Relaxed point defects in Mg2GeSiN4 (Pmn21)

Each is one defect in a periodic cell, named by the atoms that it adds and removes. Nearby atoms may have rearranged, and its site needn't be the most stable one. Unless it was free, the lattice is the bulk crystal's, which may come from another functional.

One interstitial B atom (BGe8Mg16N32Si8, charge +3), relaxed in r2SCAN:
65
Lattice="6.137 5.7014 -5.0826 6.137 -5.7014 -5.0826 -6.137 5.7014 -5.0826" pbc="T T T"
Mg 4.654 4.746 -12.807
N 4.538 6.742 -12.287
N 3.086 3.592 -12.157
N 6.124 3.656 -11.95
Ge 3.321 3.81 -10.378
Mg 1.523 0.737 -10.315
Mg 7.67 0.992 -10.18
Mg 10.76 0.952 -10.162
Si 6.192 3.749 -10.229
Mg 4.625 6.685 -10.169
Mg 4.584 0.947 -10.141
Mg 1.535 6.668 -10.143
N 4.755 4.679 -9.692
N 1.492 4.342 -9.649
N 0.198 2.242 -9.511
N 6.098 2.154 -9.546
N -0.019 7.808 -9.542
N 9.246 2.044 -9.411
N 2.818 2.191 -9.4
B 1.516 2.889 -9.401
N 3.082 7.708 -9.409
Mg 4.556 -0.959 -7.696
Mg 7.667 -0.941 -7.721
Si 9.2 1.946 -7.675
Ge 6.148 1.99 -7.683
Ge -0.014 7.69 -7.674
Si 3.074 7.651 -7.675
Mg 1.536 -0.98 -7.625
Si 3.061 1.958 -7.571
Mg -1.561 4.759 -7.606
Mg 4.624 4.757 -7.574
Ge -0.023 1.967 -7.519
Mg 1.544 4.779 -7.434
N 4.513 1.065 -7.263
N 7.741 1.041 -7.169
N 1.597 1.064 -7.17
N 1.598 6.78 -7.202
N 4.557 6.793 -7.157
N -1.626 6.788 -7.144
N 3.07 -2.151 -7.005
N -3.068 3.535 -7.004
N 3.081 3.559 -6.984
N 6.122 -2.003 -6.922
N 6.152 3.636 -6.874
N -0.021 3.664 -6.873
Si 5.97 -1.862 -5.253
Ge 3.039 -2.004 -5.156
Mg 4.58 0.983 -5.131
Ge -3.065 3.663 -5.145
Ge 3.082 3.724 -5.121
Si 6.146 3.704 -5.145
Si -0.012 3.774 -5.135
Mg 1.538 0.952 -5.046
N 1.486 -1.074 -4.652
N -1.492 4.635 -4.67
N 4.702 4.637 -4.685
N 1.468 4.661 -4.703
N 4.624 -1.035 -4.647
N -4.665 4.56 -4.624
N 0.009 2.169 -4.478
N 3.071 2.056 -4.34
Mg 1.541 -0.992 -2.582
Si 3.077 1.943 -2.621
Ge -0.01 1.997 -2.627
N 1.597 1.077 -2.144

One interstitial B atom (BGe8Mg16N32Si8, charge -1), relaxed in r2SCAN:
65
Lattice="6.137 5.7014 -5.0826 6.137 -5.7014 -5.0826 -6.137 5.7014 -5.0826" pbc="T T T"
Mg 4.528 4.727 -12.649
N 4.522 6.792 -12.271
N 2.947 3.499 -12.166
N 6.106 3.665 -11.908
Ge 2.801 3.56 -10.266
Mg 1.429 0.913 -10.231
Mg 4.579 1.04 -10.203
Mg 7.65 0.972 -10.193
Si 6.324 3.77 -10.182
Mg 4.594 6.943 -10.183
Mg 10.688 0.911 -10.121
Mg 1.73 6.544 -10.094
N 1.25 4.552 -9.73
B 3.944 4.998 -9.723
N -0.072 2.099 -9.56
N 6.127 2.179 -9.522
N 5.32 5.007 -9.525
N 0.035 7.809 -9.546
N 2.951 1.892 -9.411
N 9.176 2.01 -9.396
N 3.058 7.938 -9.378
Mg 4.562 -0.952 -7.686
Si 3.03 1.913 -7.68
Ge -0.011 2 -7.689
Si 9.18 1.956 -7.662
Mg 1.559 4.746 -7.696
Ge -0.013 7.702 -7.688
Si 3.059 7.693 -7.682
Mg 7.606 -0.953 -7.64
Mg 1.505 -0.942 -7.612
Ge 6.127 1.983 -7.648
Mg -1.544 4.75 -7.631
Mg 4.627 4.808 -7.489
N 4.519 1.056 -7.191
N 7.731 1.062 -7.157
N -1.63 6.783 -7.217
N 1.592 6.785 -7.203
N 1.558 1.071 -7.135
N 4.503 6.826 -7.12
N 3.049 -2.123 -6.998
N 3.074 3.536 -7.031
N -3.087 3.575 -7
N 6.061 -2.039 -6.884
N 0.004 3.678 -6.887
N 6.14 3.642 -6.84
Ge 3.041 3.672 -5.151
Si 0.005 3.826 -5.159
Ge 3.135 -2.035 -5.146
Si 6.018 -1.994 -5.149
Mg 4.625 0.922 -5.097
Si 6.129 3.715 -5.113
Ge -3.104 3.825 -5.141
Mg 1.439 0.909 -5.042
N 1.651 -1.107 -4.66
N -1.453 4.731 -4.699
N 1.48 4.672 -4.67
N 4.636 -1.088 -4.622
N 4.642 4.583 -4.631
N -4.739 4.665 -4.624
N 3.047 1.992 -4.386
N 0.024 2.265 -4.445
Si 3.02 1.916 -2.656
Mg 1.503 -0.982 -2.605
Ge -0.042 2.008 -2.604
N 1.553 1.035 -2.155

One interstitial B atom (BGe8Mg16N32Si8, charge -3), loosely relaxed in r2SCAN:
65
Lattice="6.137 5.7014 -5.0826 6.137 -5.7014 -5.0826 -6.137 5.7014 -5.0826" pbc="T T T"
Mg 4.627 4.638 -12.773
N 3.934 6.425 -12.178
N 3.061 3.532 -12.087
N 6.146 3.524 -11.971
Si 6.148 3.8 -10.264
Mg 4.678 6.639 -10.273
Mg 1.613 6.766 -10.294
Mg 4.59 1.005 -10.204
Mg 7.706 1.007 -10.212
Ge 3.09 3.76 -10.242
Mg 1.421 1.015 -9.874
Mg 10.869 1.017 -9.88
N 1.525 4.794 -9.81
N 4.68 4.623 -9.674
N 6.15 2.187 -9.632
N 0.006 7.847 -9.58
N 3.065 2.094 -9.421
N 9.227 2.096 -9.427
N 0.006 2.565 -9.387
N 3.141 7.752 -9.399
B 0.014 2.635 -7.924
Ge 6.156 2.141 -7.777
Mg 1.53 -1.063 -7.689
Si 3.208 1.922 -7.689
Si 9.1 1.926 -7.694
Mg -1.571 4.771 -7.718
Mg 1.592 4.768 -7.718
Ge 0.007 7.613 -7.712
Si 3.125 7.646 -7.665
Mg 4.505 -0.821 -7.635
Mg 7.77 -0.828 -7.643
Mg 4.605 4.817 -7.583
Ge 0.013 0.793 -7.26
N 4.725 1.182 -7.264
N 7.591 1.179 -7.26
N -1.642 6.745 -7.211
N 1.66 6.742 -7.218
N 2.266 0.703 -7.077
N 4.591 6.828 -7.09
N 3.09 -2.178 -7.006
N 3.07 3.548 -7.03
N -3.048 3.55 -7.034
N 0.01 3.772 -6.992
N 6.142 -1.879 -6.911
N 6.15 3.766 -6.89
Ge 3.063 -1.94 -5.163
Si 6.143 -1.691 -5.204
Mg 1.482 0.937 -5.19
Mg 4.532 1.066 -5.219
Ge -3.023 3.704 -5.167
Ge 3.043 3.702 -5.165
Si 0.009 3.795 -5.193
Si 6.148 3.77 -5.159
N 4.625 -0.904 -4.728
N -4.625 4.6 -4.699
N 4.646 4.602 -4.7
N -1.456 4.68 -4.697
N 1.474 4.682 -4.699
N 1.475 -1.077 -4.588
N 0.01 2.247 -4.419
N 3.013 2.055 -4.308
Si 3.03 1.949 -2.575
Ge 0.008 2.106 -2.562
Mg 1.556 -0.878 -2.498
N 1.563 1.132 -2.005

One interstitial B atom (BGe8Mg16N32Si8, charge -2, atomic moments summing to 0.5 μB), loosely relaxed in r2SCAN:
65
Lattice="6.137 5.7014 -5.0826 6.137 -5.7014 -5.0826 -6.137 5.7014 -5.0826" pbc="T T T"
Mg 4.616 4.645 -12.748
N 3.056 3.539 -12.08
N 4.006 6.476 -12.132
N 6.146 3.536 -11.953
Mg 1.592 6.76 -10.278
Mg 4.598 0.994 -10.193
Mg 7.7 0.995 -10.198
Ge 3.091 3.755 -10.236
Si 6.147 3.765 -10.243
Mg 4.612 6.644 -10.203
Mg 1.464 1.033 -9.999
Mg 10.83 1.034 -9.999
N 1.516 4.775 -9.811
N 4.692 4.625 -9.684
N 6.15 2.166 -9.606
N 0.008 7.861 -9.565
N 3.07 2.09 -9.413
N 9.225 2.091 -9.414
N 0.01 2.51 -9.4
N 3.106 7.777 -9.391
B 0.014 2.659 -7.939
Ge 6.154 2.106 -7.752
Mg 1.54 -1.057 -7.665
Si 3.187 1.93 -7.674
Si 9.116 1.933 -7.674
Mg -1.579 4.785 -7.719
Mg 1.599 4.782 -7.718
Ge 0.009 7.627 -7.699
Si 3.107 7.659 -7.664
Mg 7.747 -0.853 -7.646
Mg 4.536 -0.85 -7.642
Mg 4.613 4.801 -7.593
Ge 0.012 0.832 -7.31
N 4.695 1.158 -7.253
N 7.614 1.156 -7.249
N -1.635 6.754 -7.201
N 1.654 6.752 -7.205
N 4.586 6.823 -7.132
N 3.097 -2.168 -6.998
N 2.179 0.76 -7.041
N -3.057 3.563 -7.028
N 3.078 3.56 -7.027
N 0.009 3.788 -7.015
N 6.144 -1.923 -6.924
N 6.149 3.743 -6.881
Ge 3.063 -1.946 -5.154
Si 6.145 -1.728 -5.212
Mg 4.559 1.06 -5.201
Ge -3.037 3.722 -5.164
Ge 3.056 3.722 -5.164
Si 0.01 3.792 -5.222
Si 6.146 3.777 -5.151
Mg 1.547 0.943 -5.123
N 4.637 -0.925 -4.729
N -4.64 4.636 -4.685
N 4.659 4.638 -4.686
N -1.45 4.665 -4.696
N 1.468 4.667 -4.698
N 1.463 -1.076 -4.599
N 0.01 2.211 -4.486
N 3.05 2.078 -4.306
Si 3.049 1.96 -2.579
Ge 0.009 2.083 -2.607
Mg 1.544 -0.897 -2.509
N 1.57 1.125 -2.048

One interstitial B atom (BGe8Mg16N32Si8, charge +2, atomic moments summing to 0.7 μB), relaxed in r2SCAN:
65
Lattice="6.137 5.7014 -5.0826 6.137 -5.7014 -5.0826 -6.137 5.7014 -5.0826" pbc="T T T"
Mg 4.663 4.726 -12.808
N 4.544 6.731 -12.293
N 3.104 3.57 -12.178
N 6.147 3.642 -11.957
Ge 3.296 4.12 -10.415
Mg 1.548 0.769 -10.298
Mg 10.778 0.931 -10.16
Mg 7.681 0.966 -10.175
Si 6.223 3.729 -10.228
Mg 4.618 6.656 -10.163
Mg 4.559 1.014 -10.149
Mg 1.581 6.579 -10.141
N 6.131 2.13 -9.556
N 4.903 4.68 -9.639
N 0.012 7.78 -9.555
N 0.183 2.205 -9.527
N 1.273 4.378 -9.54
N 9.257 2.019 -9.415
N 2.808 2.303 -9.412
B 1.492 2.942 -9.417
N 3.088 7.715 -9.404
Mg 4.558 -0.95 -7.703
Mg 7.678 -0.962 -7.699
Si 9.199 1.929 -7.677
Ge 6.154 1.985 -7.696
Si 3.081 7.646 -7.676
Ge 0 7.676 -7.681
Mg 1.545 -0.979 -7.628
Si 3.05 1.994 -7.609
Mg 4.638 4.749 -7.574
Mg -1.567 4.75 -7.609
Ge -0.023 1.962 -7.541
Mg 1.517 4.773 -7.429
N 4.5 1.082 -7.289
N 7.734 1.032 -7.182
N 1.603 1.069 -7.182
N -1.614 6.773 -7.158
N 1.612 6.774 -7.192
N 4.559 6.788 -7.148
N 3.077 -2.157 -7.015
N -3.071 3.521 -7.005
N 3.076 3.578 -6.971
N 6.107 -2.005 -6.9
N -0.039 3.648 -6.857
N 6.16 3.623 -6.869
Ge 3.03 -2.025 -5.164
Si 5.909 -1.874 -5.222
Mg 1.53 0.938 -5.052
Mg 4.582 0.977 -5.147
Ge -3.064 3.662 -5.145
Ge 3.081 3.709 -5.11
Si 6.16 3.686 -5.145
Si -0.022 3.769 -5.126
N 1.514 -1.09 -4.66
N 1.463 4.646 -4.693
N 4.712 4.615 -4.683
N -1.497 4.658 -4.678
N 4.561 -1.041 -4.648
N -4.662 4.569 -4.631
N 0.001 2.167 -4.466
N 3.072 2.034 -4.347
Mg 1.539 -0.998 -2.59
Si 3.086 1.939 -2.618
Ge -0.008 1.995 -2.615
N 1.601 1.066 -2.142

One interstitial B atom (BGe20Mg40N80Si20, charge +1), loosely relaxed in r2SCAN:
161
Lattice="12.274 0 0 0 -11.4028 -5.0826 6.137 5.7014 -10.1653" pbc="T T T"
Si 9.215 -3.77 -12.756
Si 15.328 -3.76 -12.763
Ge 12.266 -3.723 -12.758
Mg 7.671 -6.676 -12.705
Mg 10.732 -6.677 -12.711
Mg 13.799 -6.671 -12.7
Mg 16.865 -6.665 -12.713
Ge 6.152 -3.716 -12.732
Mg 7.705 -0.969 -12.722
Mg 10.739 -0.974 -12.702
Mg 13.801 -0.961 -12.702
N 7.747 -4.653 -12.268
N 10.674 -4.653 -12.256
N 13.874 -4.638 -12.255
N 16.805 -4.628 -12.291
Mg 16.944 -0.885 -12.307
N 16.802 1.133 -12.195
N 9.219 -2.172 -12.071
N 15.358 -2.146 -12.103
N 6.208 -2.077 -11.909
N 12.278 -2.059 -11.946
Si 6.123 -7.662 -10.23
Ge 9.192 -7.707 -10.224
Si 12.262 -7.652 -10.211
Ge 15.333 -7.695 -10.214
Mg 7.675 -4.752 -10.172
Mg 10.744 -4.754 -10.164
Mg 13.8 -4.752 -10.165
Mg 4.604 -4.748 -10.18
Si 6.18 -1.983 -10.186
Ge 9.216 -2.01 -10.208
Si 12.27 -1.963 -10.214
Ge 15.324 -2.012 -10.212
Mg 7.662 0.947 -10.166
Mg 10.732 0.945 -10.173
Mg 13.801 0.956 -10.168
Ge 9.196 3.696 -10.212
Si 12.263 3.722 -10.217
Ge 15.334 3.719 -10.213
Si 6.132 3.763 -10.21
Mg 16.872 1.005 -10.1
N 4.682 -1.067 -9.792
N 4.666 -6.768 -9.738
N 7.588 -6.776 -9.745
N 10.791 -6.779 -9.713
N 13.727 -6.771 -9.716
N 7.619 -1.081 -9.697
N 10.812 -1.078 -9.721
N 13.738 -1.076 -9.728
N 7.599 4.631 -9.714
N 10.805 4.605 -9.721
N 13.717 4.604 -9.708
N 16.94 4.653 -9.724
N 6.137 -3.578 -9.519
N 12.273 -3.562 -9.53
N 12.262 2.126 -9.538
N 6.146 2.162 -9.533
N 9.208 -3.676 -9.398
N 15.343 -3.673 -9.409
N 9.198 2.028 -9.411
N 15.32 2.058 -9.401
Si 3.062 -9.467 -7.694
Si 9.174 -9.486 -7.708
Ge 6.109 -9.427 -7.689
Mg 4.587 -6.667 -7.654
Mg 7.613 -6.658 -7.676
Si 3.069 -3.756 -7.669
Si 9.199 -3.763 -7.669
Ge 6.134 -3.728 -7.657
Ge 12.286 -3.709 -7.671
Mg 4.602 -0.971 -7.653
Si 9.201 1.938 -7.679
Ge 6.139 1.987 -7.673
Ge 12.263 1.982 -7.675
Si 15.327 1.953 -7.673
Ge 12.263 -9.397 -7.648
Mg 10.702 -6.675 -7.635
Mg 13.817 -6.655 -7.628
Mg 7.681 -0.972 -7.609
Mg 10.737 -0.97 -7.625
Mg 13.812 -0.962 -7.624
N 4.526 -4.65 -7.177
N 7.741 -4.654 -7.172
N 10.673 -4.65 -7.171
N 13.879 -4.637 -7.167
N 4.524 1.056 -7.211
N 7.735 1.055 -7.186
N 10.664 1.054 -7.183
N 13.868 1.062 -7.185
N 9.125 -7.873 -7.052
N 3.075 -7.871 -7.024
N 3.073 -2.152 -7.006
N 9.212 -2.167 -6.982
N 9.201 3.539 -7.001
N 15.335 3.551 -6.992
N 6.104 -7.766 -6.872
N 6.132 -2.053 -6.875
N 12.276 -2.044 -6.857
N 12.264 3.647 -6.859
N 6.125 3.652 -6.876
N 12.258 -7.704 -6.804
Ge 3.167 -7.758 -5.161
Ge 8.815 -7.843 -5.222
Mg 1.532 -10.465 -5.071
Mg 4.596 -10.496 -5.095
Mg 7.61 -10.524 -5.1
Mg 10.741 -10.414 -5.084
Si 6.042 -7.677 -5.139
Si 12.562 -7.661 -5.114
Mg 4.6 -4.753 -5.079
Mg 1.542 -4.747 -5.054
Mg 7.668 -4.748 -5.076
Mg 10.809 -4.494 -5.13
Ge 3.075 -1.988 -5.138
Si 6.13 -1.96 -5.141
Ge 9.201 -1.974 -5.121
Si 12.301 -1.903 -5.124
Mg 4.593 0.95 -5.109
Mg 7.652 0.951 -5.101
Mg 10.742 0.965 -5.092
Mg 13.793 0.981 -5.093
N 1.688 -6.79 -4.651
N 4.677 -1.068 -4.651
N 4.656 -6.778 -4.63
N 7.424 -6.769 -4.623
B 10.352 -6.836 -4.594
N 7.593 -1.07 -4.65
N 10.812 -1.052 -4.634
N 13.764 -1.028 -4.649
N 6.113 -9.282 -4.468
N 6.137 -3.559 -4.459
N 6.122 2.141 -4.468
N 12.285 -9.208 -4.434
N 12.337 -3.478 -4.419
N 12.262 2.162 -4.427
N 3.082 -9.409 -4.328
N 9.139 -9.432 -4.342
N 11.5 -6.372 -4.284
N 9.207 -3.652 -4.307
N 3.077 -3.65 -4.326
N 3.063 2.034 -4.341
N 9.192 2.022 -4.347
Si 3.066 -3.752 -2.595
Ge 6.131 -3.718 -2.594
Si 9.203 -3.733 -2.567
Ge 12.279 -3.686 -2.563
Mg 4.592 -0.98 -2.556
Mg 7.653 -0.975 -2.559
Mg 1.539 -0.948 -2.547
Mg 10.734 -0.944 -2.533
N 1.598 -4.644 -2.106
N 4.527 -4.648 -2.108
N 7.742 -4.637 -2.102
N 4.514 1.042 -2.107
N 7.715 1.046 -2.109
N 1.588 1.081 -2.084
N 10.654 1.09 -2.09
N 3.058 -2.155 -1.911
N 9.192 -2.126 -1.912
N 6.127 -2.056 -1.786
N 12.277 -2.016 -1.775

One interstitial B atom (BGe20Mg40N80Si20, atomic moments summing to 0.6 μB), relaxed in r2SCAN:
161
Lattice="12.274 0 0 0 -11.4028 -5.0826 6.137 5.7014 -10.1653" pbc="T T T"
Si 9.209 -3.767 -12.75
Si 15.325 -3.765 -12.759
Ge 12.264 -3.72 -12.755
Mg 13.841 -0.964 -12.753
Mg 7.669 -6.663 -12.696
Mg 10.729 -6.666 -12.702
Mg 13.795 -6.661 -12.694
Mg 16.864 -6.657 -12.704
Ge 6.143 -3.71 -12.732
Mg 7.69 -0.969 -12.736
Mg 10.746 -0.979 -12.711
Mg 16.939 -0.871 -12.374
N 7.742 -4.644 -12.25
N 16.804 -4.631 -12.273
N 10.669 -4.645 -12.239
N 13.866 -4.638 -12.237
N 16.813 1.157 -12.176
N 9.215 -2.165 -12.069
N 15.364 -2.16 -12.08
N 12.295 -2.048 -11.95
N 6.195 -2.069 -11.903
Si 6.119 -7.656 -10.219
Ge 9.188 -7.695 -10.206
Ge 15.328 -7.691 -10.205
Si 12.257 -7.643 -10.197
Mg 4.605 -4.74 -10.168
Mg 7.674 -4.744 -10.156
Mg 13.798 -4.744 -10.152
Si 6.171 -1.974 -10.182
Ge 9.213 -1.999 -10.207
Si 12.278 -1.954 -10.218
Ge 15.329 -2.01 -10.205
Mg 7.661 0.953 -10.166
Mg 10.735 0.951 -10.175
Mg 13.806 0.957 -10.176
Ge 9.195 3.699 -10.209
Si 12.264 3.726 -10.213
Ge 15.335 3.727 -10.203
Si 6.133 3.77 -10.203
Mg 10.742 -4.744 -10.148
Mg 16.873 1.003 -10.097
N 4.68 -1.063 -9.765
N 4.66 -6.763 -9.73
N 7.579 -6.769 -9.725
N 10.789 -6.769 -9.693
N 13.725 -6.766 -9.703
N 7.614 -1.071 -9.695
N 10.816 -1.07 -9.723
N 13.743 -1.069 -9.717
N 7.602 4.635 -9.704
N 10.803 4.603 -9.713
N 13.715 4.61 -9.701
N 16.943 4.658 -9.712
N 6.138 -3.569 -9.507
N 12.273 -3.55 -9.522
N 12.266 2.129 -9.535
N 6.145 2.168 -9.526
N 9.207 -3.662 -9.387
N 15.343 -3.67 -9.395
N 9.199 2.032 -9.406
N 15.32 2.062 -9.395
Si 3.053 -9.469 -7.693
Si 9.166 -9.476 -7.699
Ge 6.102 -9.436 -7.694
Si 3.069 -3.756 -7.658
Si 9.203 -3.747 -7.654
Ge 12.285 -3.697 -7.659
Ge 6.136 1.997 -7.666
Si 9.2 1.951 -7.673
Ge 12.264 1.992 -7.669
Si 15.325 1.96 -7.667
Ge 12.253 -9.39 -7.64
Mg 4.573 -6.668 -7.645
Mg 7.604 -6.661 -7.637
Mg 10.689 -6.668 -7.589
Mg 13.806 -6.656 -7.604
Ge 6.142 -3.727 -7.643
Mg 4.603 -0.968 -7.64
Mg 7.678 -0.961 -7.609
Mg 10.741 -0.957 -7.628
Mg 13.817 -0.954 -7.62
N 4.53 -4.648 -7.168
N 7.751 -4.645 -7.154
N 10.675 -4.627 -7.158
N 13.875 -4.631 -7.156
N 4.523 1.063 -7.203
N 7.735 1.066 -7.184
N 10.663 1.067 -7.18
N 13.866 1.071 -7.177
N 3.065 -7.878 -7.024
N 9.114 -7.875 -7.048
N 3.073 -2.149 -6.997
N 9.213 -2.141 -6.983
N 9.198 3.55 -6.988
N 15.332 3.557 -6.986
N 6.077 -7.782 -6.882
N 6.135 -2.048 -6.87
N 12.278 -2.026 -6.853
N 6.125 3.662 -6.867
N 12.252 -7.711 -6.804
N 12.261 3.656 -6.848
Ge 3.147 -7.764 -5.157
Ge 8.894 -7.811 -5.19
Mg 1.518 -10.457 -5.07
Mg 4.582 -10.503 -5.098
Mg 7.604 -10.51 -5.102
Mg 10.728 -10.401 -5.076
Si 6.031 -7.699 -5.146
Si 12.501 -7.638 -5.093
Mg 4.613 -4.765 -5.071
Mg 10.8 -4.49 -5.09
Ge 3.075 -1.993 -5.131
Si 6.14 -1.962 -5.137
Ge 9.205 -1.933 -5.122
Si 12.303 -1.887 -5.12
Mg 4.589 0.945 -5.102
Mg 7.647 0.965 -5.098
Mg 10.741 0.984 -5.088
Mg 13.788 0.985 -5.085
Mg 1.523 -4.761 -5.039
Mg 7.732 -4.78 -5.035
N 1.677 -6.8 -4.656
N 7.391 -6.802 -4.651
N 4.643 -6.794 -4.637
N 4.68 -1.076 -4.647
N 7.585 -1.045 -4.65
N 10.825 -1.02 -4.633
N 13.772 -1.021 -4.644
N 6.09 -9.303 -4.464
B 10.162 -6.552 -4.453
N 6.159 -3.565 -4.462
N 6.113 2.142 -4.472
N 12.278 -9.217 -4.429
N 12.34 -3.457 -4.412
N 12.261 2.168 -4.422
N 3.073 -9.418 -4.321
N 9.122 -9.445 -4.329
N 11.483 -6.422 -4.343
N 3.078 -3.658 -4.325
N 9.212 -3.573 -4.295
N 3.06 2.035 -4.34
N 9.187 2.028 -4.344
Si 3.069 -3.755 -2.594
Ge 6.142 -3.719 -2.597
Si 9.214 -3.718 -2.568
Ge 12.282 -3.676 -2.559
Mg 4.594 -0.985 -2.556
Mg 7.655 -0.972 -2.557
Mg 1.542 -0.945 -2.544
Mg 10.736 -0.936 -2.528
N 1.602 -4.641 -2.103
N 4.534 -4.648 -2.11
N 7.753 -4.634 -2.108
N 4.504 1.033 -2.112
N 7.707 1.043 -2.113
N 1.58 1.078 -2.086
N 10.645 1.091 -2.087
N 3.06 -2.157 -1.909
N 9.194 -2.113 -1.897
N 6.129 -2.056 -1.782
N 12.281 -2.005 -1.767

One interstitial Cu atom (CuGe8Mg16N32Si8, charge +3), relaxed in r2SCAN:
65
Lattice="6.137 5.7014 -5.0826 6.137 -5.7014 -5.0826 -6.137 5.7014 -5.0826" pbc="T T T"
Mg 4.587 4.754 -12.736
N 4.551 6.773 -12.288
N 2.997 3.487 -12.005
N 6.052 3.63 -11.92
Cu 1.529 2.48 -10.974
Mg 4.605 0.968 -10.198
Mg 7.674 0.981 -10.154
Mg 10.754 0.957 -10.19
Si 6.149 3.752 -10.194
Mg 1.533 6.706 -10.179
Mg 4.609 6.686 -10.203
Ge 3.161 3.875 -10.093
N 1.462 4.711 -9.679
N 4.74 4.704 -9.668
N 0.039 2.202 -9.574
Mg 1.545 0.71 -9.505
N 6.121 2.163 -9.514
N -0.027 7.821 -9.528
N 3.065 2.113 -9.423
N 9.238 2.05 -9.396
N 3.088 7.722 -9.394
Mg 4.609 -0.938 -7.657
Mg 7.671 -0.906 -7.683
Ge 6.15 2 -7.655
Si 9.207 1.956 -7.664
Si 3.067 7.634 -7.666
Ge -0.002 7.671 -7.673
Ge -0.011 2.027 -7.627
Si 3.094 1.985 -7.643
Mg -1.559 4.755 -7.593
Mg 1.539 4.802 -7.585
Mg 4.635 4.756 -7.566
Mg 1.53 -1.07 -7.48
N 1.606 1.042 -7.29
N 4.532 1.077 -7.204
N 7.749 1.068 -7.186
N -1.599 6.757 -7.189
N 4.53 6.761 -7.176
N 1.601 6.804 -7.149
N 3.139 -2.168 -6.975
N -3.071 3.547 -6.974
N 3.066 3.576 -7.004
N 0.007 3.687 -6.881
N 6.189 -2.077 -6.824
N 6.155 3.652 -6.832
Ge 3.073 -2.001 -5.118
Si 6.074 -1.809 -5.057
Mg 1.539 0.962 -5.11
Mg 4.597 0.972 -5.112
Ge -3.06 3.682 -5.11
Ge 3.069 3.744 -5.14
Si 6.136 3.719 -5.1
Si -0.003 3.788 -5.145
N 1.48 -1.063 -4.686
N 1.466 4.652 -4.658
N 4.627 -1.022 -4.609
N -1.472 4.647 -4.646
N 4.677 4.638 -4.64
N 0 2.17 -4.514
N -4.668 4.494 -4.52
N 3.076 2.07 -4.36
Ge -0.068 1.931 -2.687
Si 3.11 1.878 -2.658
Mg 1.538 -0.98 -2.55
N 1.593 1.036 -2.213

One interstitial Cu atom (CuGe8Mg16N32Si8, charge -1), loosely relaxed in r2SCAN:
65
Lattice="6.137 5.7014 -5.0826 6.137 -5.7014 -5.0826 -6.137 5.7014 -5.0826" pbc="T T T"
Mg 4.701 4.736 -12.861
N 3.164 3.571 -12.257
N 4.542 6.74 -12.3
N 6.164 3.638 -11.969
Ge 3.279 4.563 -10.613
Mg 1.531 0.881 -10.224
Mg 10.736 0.933 -10.191
Mg 4.589 0.967 -10.221
Si 6.188 3.721 -10.228
Mg 1.565 6.588 -10.189
Mg 4.623 6.713 -10.181
Mg 7.66 0.935 -10.134
N 4.928 4.722 -9.688
N 6.127 2.113 -9.566
N 0.027 7.841 -9.554
N -0.008 2.145 -9.539
N 9.207 1.988 -9.423
Cu 1.967 3.265 -9.431
N 0.877 4.826 -9.403
N 3.069 7.755 -9.404
N 3.061 1.79 -9.324
Mg 1.549 -0.974 -7.657
Mg 7.683 -0.976 -7.659
Si 9.199 1.92 -7.688
Ge 6.12 1.971 -7.697
Mg -1.512 4.699 -7.686
Mg 4.586 4.701 -7.66
Si 3.078 7.643 -7.683
Ge 0.034 7.674 -7.696
Mg 4.593 -0.961 -7.631
Si 3.084 1.836 -7.625
Ge 0.002 1.958 -7.649
Mg 1.464 4.783 -7.442
N 7.713 1.061 -7.23
N -1.571 6.731 -7.23
N 4.541 6.759 -7.181
N 1.567 1.017 -7.102
N 4.574 1.028 -7.108
N 1.633 6.793 -7.131
N 3.065 -2.163 -7.036
N -3.062 3.525 -7.003
N 3.048 3.495 -7.012
N 6.14 3.636 -6.899
N 6.128 -2.031 -6.832
N -0.049 3.596 -6.814
Ge 2.977 -2.061 -5.174
Si 6.143 3.713 -5.175
Si 5.911 -1.897 -5.103
Ge -3.065 3.702 -5.14
Si -0.014 3.728 -5.107
Ge 3.072 3.653 -5.147
Mg 1.513 0.897 -5.031
Mg 4.649 0.901 -5.037
N 4.44 -1.108 -4.667
N -4.688 4.604 -4.669
N 1.468 4.613 -4.681
N 4.68 4.613 -4.728
N 1.483 -1.129 -4.634
N -1.463 4.63 -4.632
N 3.079 1.989 -4.359
N 0.015 2.151 -4.411
Mg 1.543 -0.991 -2.567
Si 3.111 1.941 -2.622
Ge 0.006 1.993 -2.563
N 1.627 1.062 -2.124

One interstitial Cu atom (CuGe8Mg16N32Si8, charge -3), loosely relaxed in r2SCAN:
65
Lattice="6.137 5.7014 -5.0826 6.137 -5.7014 -5.0826 -6.137 5.7014 -5.0826" pbc="T T T"
N 6.522 5.144 -14.41
Mg 4.831 4.728 -13.026
N 3.234 3.562 -12.296
N 4.585 6.705 -12.323
N 6.176 3.6 -11.891
Ge 3.349 4.567 -10.654
Mg 1.55 0.761 -10.181
Mg 4.632 0.929 -10.222
Si 6.21 3.695 -10.175
Mg 1.598 6.693 -10.2
Mg 4.623 6.727 -10.196
Mg 10.923 0.819 -10.112
Mg 7.728 0.89 -10.13
N 4.961 4.715 -9.631
N 9.296 1.948 -9.456
N 6.169 2.086 -9.523
N 0.063 2.252 -9.544
Cu 1.998 3.248 -9.522
N 0.933 4.893 -9.479
N 0.012 7.932 -9.529
N 3.08 1.735 -9.356
N 3.111 7.795 -9.403
Mg 1.502 -0.98 -7.73
Mg 4.608 -0.956 -7.661
Mg 7.731 -0.984 -7.68
Si 3.088 1.801 -7.664
Ge 0.053 1.922 -7.683
Si 9.26 1.909 -7.711
Ge 6.154 1.99 -7.655
Mg -1.483 4.667 -7.69
Ge 0.055 7.684 -7.675
Si 3.109 7.656 -7.693
Mg 4.562 4.709 -7.587
Mg 1.458 4.778 -7.521
N 7.753 1.063 -7.241
N -1.548 6.711 -7.241
N 1.615 0.996 -7.07
N 4.597 1.043 -7.098
N 2.983 3.448 -7.114
N -2.989 3.488 -7.053
N 1.659 6.78 -7.137
N 4.571 6.78 -7.149
N 3.06 -2.147 -7.036
N 6.154 -2.014 -6.854
N -0.011 3.563 -6.829
N 6.156 3.671 -6.828
Ge 3.018 -2.087 -5.17
Ge 2.876 3.526 -5.232
Si 5.948 -1.848 -5.123
Si -0.006 3.7 -5.115
Si 5.884 3.838 -5.107
Ge -3.051 3.871 -5.127
Mg 1.496 0.807 -5.028
Mg 4.668 0.917 -5.025
N 4.29 4.529 -4.872
N 4.468 -1.089 -4.683
N 1.427 4.572 -4.682
N 1.518 -1.184 -4.58
N -1.32 4.65 -4.621
N 3.038 1.897 -4.363
N 0.041 2.112 -4.416
Si 3.123 1.92 -2.626
Ge 0.028 1.99 -2.555
Mg 1.597 -1.021 -2.516
N 1.642 1.051 -2.089
